Relaxed structures from a DFT study of these cases:
- tetrakis(dimethylamido)hafnium adsorbed on a full inhibitor layer of aniline (bound by aniline + OH* → C6H6N* + H2O; 3.8 per nm²) on a disordered RuO2 layer on Ru(0001), with 3.8 OH per nm² (a model of ruthenium's native oxide)
- the reaction Hf(NMe2)4 → C8H23HfN4* + H* (by C-H scission; Hf(NMe2)4 = tetrakis(dimethylamido)hafnium) at a full inhibitor layer of aniline (bound by aniline + OH* → C6H6N* + H2O; 3.8 per nm²) on a disordered RuO2 layer on Ru(0001), with 3.8 OH per nm² (a model of ruthenium's native oxide)
- the reaction [C6H5N]H* + Hf(NMe2)4 → [C6H5N]Hf(NMe2)3* + HNMe2 (Hf(NMe2)4 = tetrakis(dimethylamido)hafnium) at a full inhibitor layer of aniline (bound by aniline + OH* → C6H6N* + H2O; 3.8 per nm²) on a disordered RuO2 layer on Ru(0001), with 3.8 OH per nm² (a model of ruthenium's native oxide)
- tetrakis(dimethylamido)hafnium adsorbed on a full inhibitor layer of aniline (bound by aniline + OH* → C6H6N* + H2O; 3.8 per nm²), less one molecule per cell, on a disordered RuO2 layer on Ru(0001), with 3.8 OH per nm² (a model of ruthenium's native oxide)
- the reaction [C6H5N]H* + Hf(NMe2)4 → [C6H5N]Hf(NMe2)3* + HNMe2 (Hf(NMe2)4 = tetrakis(dimethylamido)hafnium) at a full inhibitor layer of aniline (bound by aniline + OH* → C6H6N* + H2O; 3.8 per nm²), less one molecule per cell, on a disordered RuO2 layer on Ru(0001), with 3.8 OH per nm² (a model of ruthenium's native oxide)
- the reaction O-H* + Hf(NMe2)4 → O-Hf(NMe2)3* + HNMe2 (Hf(NMe2)4 = tetrakis(dimethylamido)hafnium) at a full inhibitor layer of aniline (bound by aniline + OH* → C6H6N* + H2O; 3.8 per nm²), less one molecule per cell, on a disordered RuO2 layer on Ru(0001), with 3.8 OH per nm² (a model of ruthenium's native oxide)
- the reaction Hf(NMe2)4 → C8H23HfN4* + H* (by C-H scission; Hf(NMe2)4 = tetrakis(dimethylamido)hafnium) at a full inhibitor layer of aniline (bound by aniline + OH* → C6H6N* + H2O; 3.8 per nm²), less one molecule per cell, on a disordered RuO2 layer on Ru(0001), with 3.8 OH per nm² (a model of ruthenium's native oxide)

They can include metastable forms and reference structures, such as a clean host or a free molecule. Learned potentials proposed many of the starting structures, and made any amorphous part.

A slab (C38H55HfN9O30Ru91, net moment 2.7 μB), relaxed in r2SCAN+rVV10 with the first 25 atoms held:
224
Lattice="13.485 0 0 -6.7425 11.6784 0 0 0 30" pbc="T T F"
Ru 1.348 0.779 6
Ru 4.045 0.779 6
Ru 6.742 0.779 6
Ru 9.439 0.779 6
Ru 12.136 0.779 6
Ru 0 3.114 6
Ru 2.697 3.114 6
Ru 5.394 3.114 6
Ru 8.091 3.114 6
Ru 10.788 3.114 6
Ru -1.349 5.45 6
Ru 1.348 5.45 6
Ru 4.045 5.45 6
Ru 6.742 5.45 6
Ru 9.439 5.45 6
Ru -2.697 7.786 6
Ru 0 7.786 6
Ru 2.697 7.786 6
Ru 5.394 7.786 6
Ru 8.091 7.786 6
Ru -4.046 10.121 6
Ru -1.349 10.121 6
Ru 1.348 10.121 6
Ru 4.045 10.121 6
Ru 6.742 10.121 6
Ru 5.377 1.553 8.039
Ru -1.353 3.898 8.044
Ru 1.339 3.897 8.023
Ru 4.028 3.905 8.038
Ru 6.742 3.877 8.042
Ru 9.431 3.878 8.007
Ru -2.676 6.226 8.025
Ru -0.023 6.246 8.036
Ru 2.724 6.245 8.043
Ru 8.085 6.247 8.048
Ru -1.354 8.565 8.044
Ru 1.356 8.568 8.035
Ru 6.744 8.558 8.03
Ru -5.376 10.917 8.045
Ru -2.708 10.904 8.035
Ru 0 10.893 8.048
Ru 0.005 1.537 8.078
Ru 8.101 1.549 8.07
Ru 10.801 1.533 8.057
Ru 2.675 1.563 8.077
Ru 5.406 6.232 8.065
Ru -4.044 8.55 8.058
Ru 4.082 8.59 8.092
Ru 2.714 10.874 8.086
Ru 5.393 10.916 8.075
Ru 9.447 5.426 10.028
Ru 1.341 5.52 10.02
Ru 6.681 0.753 10.106
Ru 4.024 0.863 10.148
Ru 5.414 3.072 10.09
Ru 10.71 3.052 10.052
Ru -0.043 3.182 10.073
Ru 2.592 3.171 10.136
Ru 6.777 5.368 10.092
Ru 4.092 5.466 10.125
Ru -2.699 7.724 10.102
Ru -0.023 7.804 10.106
Ru 2.775 7.793 10.118
Ru 1.25 10.038 10.132
Ru -3.961 10.069 10.122
Ru -1.302 10.148 10.114
Ru 6.823 10.212 10.06
Ru 1.329 0.817 10.195
Ru 9.453 0.814 10.163
Ru 12.182 0.846 10.229
Ru 8.093 3.046 10.154
Ru -1.307 5.449 10.194
Ru 5.427 7.708 10.205
Ru 8.16 7.783 10.159
Ru 4.234 10.073 10.294
O 2.578 10.759 11.403
O 9.474 2.376 11.653
O -0.682 4.239 11.76
O 9.51 5.058 11.931
O -2.903 9.823 11.891
O 6.442 0.723 12.018
O 1.163 6.033 11.985
O 4.001 1.362 12.072
O 2.25 3.418 12.114
O 6.898 4.838 12.101
O 2.964 7.96 12.103
O 1.329 0.987 12.249
O 11.983 1.206 12.208
O 4.098 5.303 12.247
O 5.642 7.456 12.181
O 8.398 7.616 12.212
Ru 6.82 8.963 12.245
O 5.069 10.003 12.241
Ru 4.173 3.279 12.35
Ru 6.625 2.705 12.351
Ru 6.495 11.43 12.408
Ru -3.884 11.535 12.46
Ru -0.301 7.418 12.627
Ru 1.609 9.337 12.631
Ru -2.158 5.422 12.741
Ru -3.033 7.97 12.664
Ru -0.924 10.456 12.703
O -5.443 10.303 12.962
Ru 0.871 4.479 13.126
Ru 8.25 5.786 13.23
Ru 5.686 5.876 13.332
Ru 2.623 6.392 13.264
Ru 9.23 2.799 13.52
O -1.414 8.674 13.523
O 10.982 3.709 13.611
H 7.618 0.812 13.729
O 0.68 10.614 13.675
O 5.443 3.656 13.76
O -0.543 5.785 13.785
O -3.438 6.451 13.848
O 1.23 7.811 13.816
O 0.175 2.956 13.912
O 7.529 1.767 13.952
N -2.465 11.318 13.991
Ru 12.045 2.072 14.138
H 4.401 7.945 14.078
H 4.667 0.559 14.204
O 8.381 4.2 14.349
O 10.173 1.501 14.404
N 4.297 6.98 14.405
N 12.625 0.082 14.451
H 3.02 4.097 14.524
H -4.312 9.435 14.505
H 5.007 11.236 14.465
N 2.273 4.794 14.597
O 7.09 6.702 14.631
H 1.392 1.242 15.194
C -3.523 9.503 15.247
C -2.578 10.529 15.157
H 7.091 6.207 15.463
H 10.532 4.504 15.557
C 6.667 11.4 15.555
H 0.707 6.651 15.735
H 6.838 2.9 15.808
C 4.208 6.961 15.812
C 1.086 0.442 15.86
H 8.416 1.353 15.927
C 1.774 4.794 15.916
H 3.166 8.835 15.931
H 5.118 5.033 15.99
N 12.079 2.4 16.115
H -0.897 11.475 16.101
H 5.376 9.79 16.162
C -1.652 10.698 16.192
C -3.501 8.63 16.325
H 2.73 2.931 16.384
C 0.941 5.815 16.381
H -4.235 7.835 16.359
C 6.261 10.366 16.406
C 4.703 5.876 16.537
C 3.605 8.019 16.498
H -0.799 1.734 16.585
C 10.491 4.17 16.583
C 2.078 3.718 16.754
C 6.86 3.174 16.863
C 1.783 0.161 17.026
C 8.475 1.47 17.007
C 11.302 3.07 16.976
H 7.199 4.206 16.954
H 9.127 5.686 17.153
H 2.681 0.722 17.26
H 5.863 3.11 17.298
C -2.564 8.778 17.337
C -1.649 9.827 17.271
C 9.707 4.833 17.493
H 9.156 0.837 17.572
N 7.766 2.325 17.636
C 6.969 10.091 17.567
C 0.417 5.739 17.662
C 4.62 5.861 17.923
C 3.533 8.002 17.883
C -5.387 10.838 17.892
C 1.545 3.649 18.033
H -0.237 6.532 18.009
H -0.907 9.951 18.054
H -2.545 8.085 18.171
H 6.63 9.289 18.215
H 5.706 1.028 18.344
C 11.299 2.729 18.363
H 3.06 8.827 18.403
C 0.711 4.662 18.494
H 4.996 5.004 18.473
H 4.326 2.11 18.6
C 4.043 6.927 18.605
H 11.95 1.928 18.7
H 1.775 2.798 18.665
H -4.827 10.623 18.793
C 9.67 4.467 18.852
C 5.108 1.526 19.108
C 10.531 3.433 19.268
H 1.41 10.488 19.366
H 0.286 4.609 19.489
H 9.202 5.119 19.578
H 4.594 0.743 19.686
H 3.972 6.91 19.686
Hf 7.947 2.511 19.901
H 3.704 11.354 19.861
N 5.917 2.369 19.975
H 0.014 11.4 19.969
C 1.051 11.139 20.178
N 8.618 0.649 20.305
H 10.634 3.229 20.332
H 4.292 3.633 20.469
C 9.978 0.28 20.653
H 10.607 1.157 20.808
H 7.209 5.362 20.756
C 5.05 3.003 20.957
H 1.067 10.544 21.102
H 4.509 2.248 21.545
N 8.216 3.691 21.549
H 5.625 3.616 21.647
C 7.795 5.071 21.635
H 3.257 11.364 21.577
H 8.649 5.763 21.713
H 7.161 5.244 22.517
H 9.26 2.248 22.664
C 8.961 3.296 22.728
H 9.869 3.905 22.861
H 8.358 3.412 23.64

A slab (C30H31N5O30Ru91, net moment 3.7 μB), relaxed in r2SCAN+rVV10 with the first 25 atoms held:
187
Lattice="13.485 0 0 -6.7425 11.6784 0 0 0 27.5" pbc="T T F"
Ru 1.348 0.779 6
Ru 4.045 0.779 6
Ru 6.742 0.779 6
Ru 9.439 0.779 6
Ru 12.136 0.779 6
Ru 0 3.114 6
Ru 2.697 3.114 6
Ru 5.394 3.114 6
Ru 8.091 3.114 6
Ru 10.788 3.114 6
Ru -1.349 5.45 6
Ru 1.348 5.45 6
Ru 4.045 5.45 6
Ru 6.742 5.45 6
Ru 9.439 5.45 6
Ru -2.697 7.786 6
Ru 0 7.786 6
Ru 2.697 7.786 6
Ru 5.394 7.786 6
Ru 8.091 7.786 6
Ru -4.046 10.121 6
Ru -1.349 10.121 6
Ru 1.348 10.121 6
Ru 4.045 10.121 6
Ru 6.742 10.121 6
Ru 5.376 1.552 8.04
Ru -1.352 3.9 8.047
Ru 1.339 3.896 8.023
Ru 4.029 3.906 8.039
Ru 6.741 3.874 8.042
Ru 9.431 3.878 8.01
Ru -2.676 6.227 8.026
Ru -0.023 6.246 8.036
Ru 2.724 6.244 8.044
Ru 8.086 6.248 8.045
Ru -1.355 8.565 8.044
Ru 1.356 8.569 8.032
Ru 6.744 8.557 8.03
Ru -5.376 10.917 8.042
Ru -2.709 10.905 8.036
Ru -0.001 10.894 8.049
Ru 0.004 1.539 8.077
Ru 8.101 1.549 8.07
Ru 10.801 1.534 8.06
Ru 2.678 1.563 8.077
Ru 5.404 6.229 8.06
Ru -4.044 8.55 8.059
Ru 4.08 8.59 8.088
Ru 2.715 10.876 8.089
Ru 5.394 10.917 8.074
Ru 9.45 5.429 10.03
Ru 1.341 5.519 10.019
Ru 6.681 0.755 10.108
Ru 5.407 3.072 10.092
Ru 10.708 3.055 10.058
Ru -0.039 3.183 10.076
Ru 2.598 3.172 10.136
Ru 6.781 5.369 10.082
Ru 4.09 5.467 10.13
Ru -2.697 7.725 10.105
Ru -0.019 7.807 10.102
Ru 2.773 7.797 10.114
Ru 1.248 10.038 10.131
Ru -3.966 10.068 10.12
Ru -1.304 10.15 10.118
Ru 6.823 10.219 10.06
Ru 1.329 0.817 10.186
Ru 9.454 0.821 10.166
Ru 12.183 0.845 10.23
Ru 4.027 0.865 10.157
Ru 8.093 3.042 10.154
Ru -1.304 5.46 10.205
Ru 5.424 7.702 10.189
Ru 8.16 7.78 10.162
Ru 4.237 10.069 10.29
O 2.581 10.762 11.394
O 9.46 2.39 11.667
O -0.697 4.242 11.751
O 9.543 5.083 11.935
O -2.909 9.823 11.889
O 6.457 0.734 12.022
O 1.163 6.028 11.979
O 4.006 1.371 12.082
O 2.257 3.408 12.111
O 6.927 4.834 12.079
O 2.959 7.972 12.093
O 1.324 0.985 12.24
O 11.975 1.198 12.201
O 5.63 7.443 12.158
O 8.397 7.611 12.205
Ru 6.819 8.954 12.246
O 5.067 9.993 12.24
O 4.066 5.318 12.26
Ru 6.64 2.71 12.361
Ru 4.176 3.297 12.358
Ru 6.485 11.425 12.401
Ru -3.885 11.54 12.455
Ru -0.305 7.412 12.612
Ru 1.602 9.345 12.626
Ru -3.033 7.971 12.68
Ru -0.931 10.469 12.704
Ru -2.156 5.425 12.756
O -5.448 10.306 12.935
Ru 0.882 4.478 13.125
Ru 8.235 5.776 13.236
Ru 5.729 5.872 13.336
Ru 2.621 6.403 13.26
Ru 9.203 2.804 13.55
O -1.404 8.674 13.51
O 10.97 3.705 13.615
O 5.455 3.737 13.732
O 0.671 10.615 13.667
H 7.596 0.848 13.815
O -0.529 5.782 13.783
O 1.22 7.819 13.799
O 0.175 2.962 13.884
O -3.426 6.454 13.863
O 7.494 1.81 13.985
H 4.431 7.925 14.027
N -2.491 11.285 13.997
Ru 12.04 2.078 14.155
H 4.634 0.515 14.261
N 12.636 0.088 14.443
O 10.162 1.513 14.4
O 8.384 4.211 14.368
N 4.307 6.973 14.382
H -4.388 9.415 14.423
H 3.025 4.132 14.545
O 7.038 6.641 14.489
H 5.019 11.239 14.476
N 2.265 4.816 14.597
C -2.632 10.444 15.127
H 1.382 1.288 15.197
C -3.59 9.425 15.158
C 6.704 11.393 15.528
H 10.554 4.523 15.592
H 0.685 6.682 15.727
C 1.106 0.457 15.839
C 4.2 7.018 15.795
H 3.079 8.853 15.766
C 1.765 4.832 15.92
N 12.104 2.385 16.072
H 5.259 5.179 16.123
H 5.457 9.734 16.101
H -0.956 11.331 16.142
H -4.345 7.721 16.19
C -3.595 8.503 16.197
C -1.715 10.555 16.176
C 6.335 10.321 16.347
H 2.756 2.991 16.406
C 0.926 5.85 16.376
C 3.525 8.085 16.393
H -0.737 1.743 16.531
C 10.568 4.187 16.617
C 4.729 6.004 16.589
C 2.086 3.767 16.766
C 1.827 0.158 16.987
C 11.365 3.083 16.976
H 2.707 0.741 17.234
C -2.66 8.589 17.216
C -1.732 9.63 17.208
H 9.206 5.683 17.278
C 7.067 10.027 17.487
C 9.831 4.851 17.58
C 0.407 5.781 17.66
C 3.396 8.142 17.772
C -5.306 10.794 17.821
C 1.561 3.707 18.047
C 4.584 6.062 17.968
H -0.25 6.57 18.004
H -2.657 7.859 18.017
H -0.999 9.712 18.004
H 6.76 9.196 18.112
H 2.871 8.976 18.225
C 11.418 2.699 18.338
C 0.717 4.716 18.499
H 12.041 1.856 18.618
H 4.993 5.266 18.579
C 3.922 7.129 18.566
H 1.811 2.872 18.692
H -4.732 10.567 18.71
C 9.879 4.458 18.916
C 10.685 3.38 19.287
H 0.298 4.669 19.497
H 3.81 7.166 19.643
H 9.293 4.982 19.661
H 10.732 3.069 20.325

A slab (C38H55HfN9O30Ru91, net moment 0.9 μB), relaxed in r2SCAN+rVV10 with the first 25 atoms held:
224
Lattice="13.485 0 0 -6.7425 11.6784 0 0 0 30" pbc="T T F"
Ru 1.348 0.779 6
Ru 4.045 0.779 6
Ru 6.742 0.779 6
Ru 9.439 0.779 6
Ru 12.136 0.779 6
Ru 0 3.114 6
Ru 2.697 3.114 6
Ru 5.394 3.114 6
Ru 8.091 3.114 6
Ru 10.788 3.114 6
Ru -1.349 5.45 6
Ru 1.348 5.45 6
Ru 4.045 5.45 6
Ru 6.742 5.45 6
Ru 9.439 5.45 6
Ru -2.697 7.786 6
Ru 0 7.786 6
Ru 2.697 7.786 6
Ru 5.394 7.786 6
Ru 8.091 7.786 6
Ru -4.046 10.121 6
Ru -1.349 10.121 6
Ru 1.348 10.121 6
Ru 4.045 10.121 6
Ru 6.742 10.121 6
Ru 5.378 1.566 8.038
Ru -1.355 3.902 8.047
Ru 1.337 3.899 8.027
Ru 4.026 3.899 8.048
Ru 6.75 3.863 8.018
Ru 9.428 3.87 8.017
Ru -2.667 6.229 8.026
Ru -0.023 6.24 8.042
Ru 5.39 6.238 8.043
Ru 8.093 6.254 8.024
Ru -1.354 8.563 8.037
Ru 1.359 8.57 8.038
Ru 6.741 8.554 8.027
Ru -5.376 10.915 8.038
Ru -2.706 10.904 8.031
Ru 0.002 10.892 8.044
Ru 0.003 1.54 8.083
Ru 10.797 1.53 8.069
Ru 2.668 1.568 8.073
Ru 8.109 1.552 8.082
Ru 2.716 6.249 8.051
Ru -4.039 8.555 8.058
Ru 4.076 8.585 8.1
Ru 2.713 10.875 8.076
Ru 5.392 10.914 8.07
Ru 6.771 5.385 10.016
Ru 9.45 5.435 10.01
Ru 1.337 5.513 10.036
Ru 6.672 0.746 10.091
Ru 4.021 0.857 10.11
Ru 10.7 3.044 10.078
Ru 5.465 3.077 10.098
Ru -0.059 3.185 10.08
Ru 4.08 5.454 10.122
Ru -2.698 7.727 10.1
Ru -0.02 7.806 10.105
Ru 8.157 7.785 10.143
Ru 1.256 10.041 10.129
Ru -3.947 10.078 10.127
Ru -1.302 10.145 10.1
Ru 6.818 10.201 10.051
Ru 1.333 0.803 10.191
Ru 9.468 0.839 10.205
Ru 12.176 0.853 10.236
Ru 8.112 3.006 10.234
Ru 2.558 3.164 10.162
Ru -1.307 5.464 10.244
Ru 5.421 7.695 10.206
Ru 2.778 7.782 10.154
Ru 4.234 10.067 10.292
O 2.587 10.741 11.397
O 9.495 2.354 11.655
O -0.745 4.199 11.802
O 6.823 4.908 11.931
O 9.551 5.071 11.896
O -2.989 9.806 11.941
O 6.399 0.694 12.002
O 3.965 1.329 12.02
O 1.173 5.976 12.013
O 2.203 3.369 12.138
O 1.314 0.982 12.244
O 11.981 1.211 12.187
O 4.047 5.265 12.242
O 5.606 7.447 12.194
O 8.385 7.622 12.191
O 2.999 7.869 12.15
Ru 6.804 8.956 12.238
O 5.056 10.002 12.234
Ru 4.14 3.241 12.315
Ru 6.662 2.618 12.403
Ru 6.48 11.437 12.373
Ru -3.913 11.523 12.487
Ru -0.299 7.396 12.615
Ru -3.069 7.934 12.646
Ru 1.645 9.262 12.599
Ru -0.952 10.421 12.701
Ru -2.193 5.389 12.793
O -5.472 10.293 12.958
Ru 8.176 5.743 13.092
Ru 0.815 4.434 13.168
Ru 5.699 5.829 13.289
Ru 2.625 6.302 13.308
O -1.448 8.634 13.502
O 0.676 10.55 13.597
H 7.795 0.568 13.681
O 5.418 3.669 13.686
O 8.083 3.893 13.672
H 4.732 0.734 13.825
O -0.546 5.801 13.789
O -3.502 6.438 13.833
O 1.212 7.771 13.811
O 7.674 1.509 13.937
O 10.924 3.811 13.916
N -2.327 11.45 13.946
Ru 9.364 2.572 14.003
O 0.046 2.952 14.075
Ru 11.863 2.093 14.291
H 5.095 11.234 14.348
N 12.69 0.111 14.402
O 7.101 6.52 14.436
H 2.85 10.127 14.43
H 2.915 3.933 14.467
H 4.468 7.739 14.482
O 10.258 0.941 14.602
N 2.25 4.701 14.599
N 4.361 6.73 14.586
H 6.249 9.204 15.005
H -2.719 9.089 15.268
C -2.323 11.207 15.338
H -0.886 4.725 15.364
C 6.779 11.261 15.399
C 3.09 9.974 15.509
H 6.762 2.987 15.575
H 4.712 4.26 15.557
H 4.177 10.083 15.591
H 2.839 8.933 15.746
C 6.795 9.882 15.658
H 4.788 1.605 15.755
H 9.817 4.76 15.846
H 0.53 10.083 15.812
H 8.049 4.832 15.881
C 4.636 6.372 15.936
H 1.564 6.901 15.947
C -2.485 9.937 15.896
H 0.788 1.489 15.966
N 8.835 2.881 16.019
C 1.938 4.791 15.972
C 0.814 0.431 16.186
C 4.672 0.615 16.189
H 7.28 1.431 16.233
N 11.665 2.338 16.24
C 7.434 2.508 16.292
H 2.312 2.706 16.291
C 8.928 4.329 16.292
C 4.798 5.034 16.306
C -1.285 4.728 16.359
N 2.397 10.886 16.372
H -1.167 6.844 16.502
C 1.633 6.012 16.565
H 4.766 8.385 16.654
C 7.498 9.376 16.739
C 1.083 10.368 16.712
Hf 9.939 1.073 16.818
C 2.017 3.64 16.757
C -1.701 3.509 16.931
C 4.83 7.342 16.92
H 7.489 8.308 16.921
C -1.447 5.931 17.018
H 7.189 2.855 17.296
H 1.158 9.47 17.35
C -2.305 9.756 17.258
H 0.497 11.109 17.25
H 5.598 11.414 17.293
C -5.238 11.598 17.275
H 8.951 4.515 17.367
C 4.82 0.427 17.554
C 5.083 4.685 17.614
C -5.292 10.242 17.576
H -2.413 8.759 17.667
H 2.078 0.589 17.906
H 5.164 3.635 17.87
C 1.445 6.077 17.937
H 3.937 9.753 18.035
N 4.936 11.623 18.044
C 1.782 3.707 18.121
C -2.017 10.828 18.096
H 5.035 1.277 18.193
C 5.133 6.987 18.228
C 11.335 3.57 18.28
C -1.94 5.97 18.319
H 1.23 7.036 18.397
H -4.767 9.856 18.44
H -0.573 1.585 18.555
C 5.251 5.655 18.592
N 8.96 1.285 18.663
H 1.849 2.809 18.725
C 1.506 4.931 18.72
C 4.594 10.333 18.676
H 11.011 2.666 18.776
H 8.778 3.383 18.846
H -2.049 6.909 18.847
H 5.512 9.778 18.882
C 12.452 0.724 19.032
C -2.262 4.77 18.952
H 5.28 7.759 18.972
H 2.042 10.876 18.967
H -1.875 10.672 19.159
C 8.513 0.138 19.437
C 8.511 2.468 19.367
H 13.236 0.1 19.47
H 7.417 2.465 19.506
H 7.417 0.142 19.558
H 5.472 5.378 19.616
H 4.083 10.527 19.617
H 11.777 1.054 19.822
H 1.343 4.991 19.789
H -2.633 4.774 19.971
H 8.951 2.522 20.377
H 8.941 0.153 20.453

A slab (C36H48HfN8O30Ru91, net moment 3 μB), relaxed in r2SCAN+rVV10 with the first 25 atoms held:
214
Lattice="13.485 0 0 -6.7425 11.6784 0 0 0 30" pbc="T T F"
Ru 1.348 0.779 6
Ru 4.045 0.779 6
Ru 6.742 0.779 6
Ru 9.439 0.779 6
Ru 12.136 0.779 6
Ru 0 3.114 6
Ru 2.697 3.114 6
Ru 5.394 3.114 6
Ru 8.091 3.114 6
Ru 10.788 3.114 6
Ru -1.349 5.45 6
Ru 1.348 5.45 6
Ru 4.045 5.45 6
Ru 6.742 5.45 6
Ru 9.439 5.45 6
Ru -2.697 7.786 6
Ru 0 7.786 6
Ru 2.697 7.786 6
Ru 5.394 7.786 6
Ru 8.091 7.786 6
Ru -4.046 10.121 6
Ru -1.349 10.121 6
Ru 1.348 10.121 6
Ru 4.045 10.121 6
Ru 6.742 10.121 6
Ru 5.377 1.566 8.039
Ru 1.336 3.898 8.028
Ru 6.748 3.868 8.017
Ru 9.419 3.873 8.037
Ru -2.668 6.225 8.032
Ru -0.031 6.236 8.041
Ru 2.715 6.244 8.045
Ru 5.388 6.238 8.043
Ru 8.095 6.252 8.028
Ru -4.039 8.552 8.047
Ru -1.357 8.558 8.033
Ru 1.354 8.571 8.033
Ru 6.743 8.555 8.02
Ru -5.376 10.918 8.033
Ru -2.71 10.915 8.03
Ru 0.001 10.898 8.047
Ru 0.007 1.544 8.079
Ru 8.106 1.548 8.072
Ru 10.795 1.532 8.079
Ru 2.681 1.568 8.083
Ru -1.365 3.905 8.06
Ru 4.033 3.894 8.071
Ru 4.077 8.592 8.087
Ru 2.714 10.875 8.073
Ru 5.391 10.916 8.062
Ru 6.759 5.384 10.015
Ru 9.444 5.433 10.032
Ru 1.332 5.52 10.03
Ru 6.82 10.213 10.039
Ru 6.67 0.755 10.095
Ru 5.454 3.087 10.107
Ru 10.695 3.053 10.095
Ru -0.056 3.191 10.078
Ru 4.072 5.473 10.124
Ru -2.705 7.717 10.099
Ru -0.019 7.813 10.093
Ru 2.767 7.802 10.117
Ru 8.159 7.789 10.138
Ru 1.247 10.036 10.13
Ru -3.958 10.065 10.107
Ru -1.314 10.139 10.082
Ru 1.35 0.81 10.191
Ru 9.451 0.844 10.2
Ru 4.03 0.875 10.163
Ru 12.193 0.85 10.217
Ru 8.087 3.011 10.209
Ru 2.557 3.167 10.163
Ru 5.418 7.714 10.182
Ru -1.316 5.462 10.29
Ru 4.243 10.083 10.29
O 2.57 10.763 11.386
O 9.36 2.296 11.685
O -0.691 4.175 11.811
O 6.76 4.909 11.944
O 9.469 4.998 11.926
O -2.953 9.733 11.885
O 6.473 0.702 11.969
O 1.159 6.027 12
O 4.038 1.373 12.098
O 2.205 3.424 12.143
O 2.932 7.987 12.101
O 1.406 0.989 12.23
O 12.119 1.251 12.162
O 4.014 5.333 12.243
O 5.58 7.494 12.158
O 8.401 7.626 12.167
Ru 6.825 8.965 12.229
O 5.104 10.043 12.233
Ru 4.129 3.303 12.314
Ru 6.569 11.434 12.363
Ru -3.824 11.506 12.434
Ru -0.352 7.379 12.577
Ru 1.566 9.361 12.635
Ru -1.013 10.404 12.647
Ru 6.797 2.817 12.685
Ru -3.064 7.878 12.682
Ru -2.246 5.27 12.822
O -5.394 10.283 12.9
Ru 8.123 5.78 13.094
Ru 0.847 4.497 13.176
Ru 5.653 5.911 13.282
Ru 2.604 6.42 13.283
O -1.454 8.613 13.5
H 7.418 0.558 13.749
O 5.349 3.732 13.722
O 0.528 10.589 13.677
O 10.853 3.528 13.756
O 7.88 4.012 13.845
O -0.607 5.77 13.79
O 1.139 7.825 13.783
H 2.806 10.376 13.846
Ru 9.123 2.524 13.886
O -3.525 6.354 13.851
N -2.472 11.227 13.991
O 7.379 1.499 14.071
O 0.143 3.059 14.084
H 4.68 0.45 14.242
O 10.405 1 14.227
Ru 12.096 2.013 14.173
H 4.484 7.904 14.285
N 12.954 0.128 14.435
O 7.073 6.644 14.398
H -4.378 9.368 14.44
N 4.349 6.92 14.511
H 2.953 4.127 14.55
N 2.262 4.879 14.624
H 5.394 11.222 14.594
H 4.244 9.97 14.662
H 1.787 1.39 14.806
C 3.164 9.974 14.847
H 2.843 8.937 14.96
C -2.627 10.408 15.136
C -3.609 9.416 15.203
C -6.382 11.633 15.506
C 1.532 0.705 15.607
H -1.204 4.687 15.579
H 4.897 4.608 15.723
H 9.921 4.597 15.824
H 6.68 2.948 15.914
C 4.627 6.733 15.895
H 1.512 7.164 15.852
N 2.735 10.771 15.936
N 8.803 2.811 16.011
C 1.957 5.067 15.992
H 0.888 9.749 16.024
N 11.909 2.061 16.102
H 8.187 4.828 16.1
H -0.947 11.303 16.119
C -1.724 10.549 16.191
Hf 10.047 1.102 16.309
H -4.446 7.809 16.334
C -3.674 8.571 16.304
H 2.264 3 16.418
C 9.058 4.219 16.361
C 4.923 5.461 16.391
H 4.442 8.806 16.432
H 7.285 1.379 16.462
C 7.459 2.459 16.505
C 1.65 6.32 16.517
H 5.855 10.171 16.461
C 6.756 10.766 16.547
C -1.242 4.421 16.626
C 2.316 0.595 16.747
C 1.682 10.103 16.689
H 3.235 1.167 16.822
C 2.075 3.972 16.846
C 4.695 7.815 16.776
C -1.325 3.064 17.003
H 2.078 9.232 17.232
H -1.305 6.447 17.261
C -2.772 8.713 17.35
C -1.797 9.706 17.288
H 9.245 4.313 17.438
H 1.249 10.783 17.425
H 7.383 2.786 17.546
C -1.31 5.413 17.584
C 5.278 5.285 17.718
C -5.947 10.677 17.687
C -4.792 11.44 17.797
C 1.574 6.476 17.892
H 5.488 4.285 18.079
C 5.067 7.636 18.101
H -1.084 9.82 18.097
C 1.97 4.129 18.216
H -2.834 8.061 18.213
N 9.879 0.704 18.345
H 1.371 7.458 18.304
H 3.938 10.448 18.268
C -1.281 2.752 18.384
H 7.248 9.999 18.483
C 5.362 6.369 18.584
H 12.235 1.709 18.673
C 1.752 5.394 18.747
H -4.165 11.365 18.676
H 5.115 8.496 18.76
H 9.146 2.61 18.872
H 2.066 3.265 18.864
C -1.382 5.094 18.937
C 3.579 11.172 19.001
C 9.37 1.64 19.322
C -1.321 3.758 19.33
H 5.646 6.226 19.619
H 2.77 10.695 19.578
H -1.438 5.88 19.682
H 4.398 11.376 19.709
H 8.45 1.265 19.801
H 1.697 5.535 19.82
H 10.099 1.827 20.125
H -1.305 3.502 20.384
